Relaxed crystal structures

MnAl2Ge (P4/nmm), relaxed in r2SCAN:
{"group": "P4/nmm", "origin": 1, "cell": {"a": 3.869, "c": 8.052}, "sites": [["Mn", "2a", 0, 0, 0], ["Al", "2b", 0, 0, 0.5], ["Al", "2c", 0, 0.5, 0.2374], ["Ge", "2c", 0, 0.5, 0.781]]}

MgMnAl2 (P4/nmm), relaxed in r2SCAN:
{"group": "P4/nmm", "origin": 1, "cell": {"a": 2.861, "c": 15.762}, "sites": [["Al", "2c", 0, 0.5, 0.0635], ["Mn", "2c", 0, 0.5, 0.8306], ["Al", "2c", 0, 0.5, 0.2784], ["Mg", "2c", 0, 0.5, 0.5804]]}

MgMnGa2 (P4/mmm), relaxed in r2SCAN:
{"group": "P4/mmm", "cell": {"a": 2.881, "c": 7.814}, "sites": [["Mn", "1a", 0, 0, 0], ["Mg", "1b", 0, 0, 0.5], ["Ga", "2h", 0.5, 0.5, 0.2284]]}

MnAl2B (Cmcm), relaxed in r2SCAN:
{"group": "Cmcm", "cell": {"a": 2.797, "b": 23.73, "c": 2.832}, "sites": [["Mn", "4c", 0, 0.4504, 0.25], ["Al", "4c", 0, 0.1198, 0.25], ["Al", "4c", 0, 0.2935, 0.25], ["B", "4c", 0, 0.0207, 0.25]]}

MnAl2B (Pmmn), relaxed in r2SCAN:
{"group": "Pmmn", "origin": 1, "cell": {"a": 2.871, "b": 2.93, "c": 22.847}, "sites": [["Al", "2a", 0, 0, 0.0396], ["Mn", "2a", 0, 0, 0.8931], ["B", "2a", 0, 0, 0.14], ["B", "2b", 0, 0.5, 0.1801], ["Mn", "2b", 0, 0.5, 0.7887], ["Al", "2b", 0, 0.5, 0.2836], ["Al", "2b", 0, 0.5, 0.6293], ["Al", "2b", 0, 0.5, 0.457]]}

MnAl2B (Pmmm), relaxed in r2SCAN:
{"group": "Pmmm", "cell": {"a": 2.855, "b": 2.913, "c": 23.133}, "sites": [["Al", "1a", 0, 0, 0], ["Mn", "2t", 0.5, 0.5, 0.0701], ["B", "2q", 0, 0, 0.1004], ["B", "2r", 0, 0.5, 0.1413], ["Mn", "2s", 0.5, 0, 0.1723], ["Al", "2r", 0, 0.5, 0.2433], ["Al", "2s", 0.5, 0, 0.3292], ["Al", "2r", 0, 0.5, 0.4149], ["Al", "1d", 0.5, 0, 0.5]]}

MnAl2B (Pmmm), relaxed in r2SCAN:
{"group": "Pmmm", "cell": {"a": 2.794, "b": 2.828, "c": 23.906}, "sites": [["Al", "1a", 0, 0, 0], ["Al", "2t", 0.5, 0.5, 0.0886], ["Mn", "2q", 0, 0, 0.1595], ["B", "2t", 0.5, 0.5, 0.188], ["B", "2s", 0.5, 0, 0.2292], ["Mn", "2r", 0, 0.5, 0.258], ["Al", "2s", 0.5, 0, 0.3281], ["Al", "2r", 0, 0.5, 0.4149], ["Al", "1d", 0.5, 0, 0.5]]}
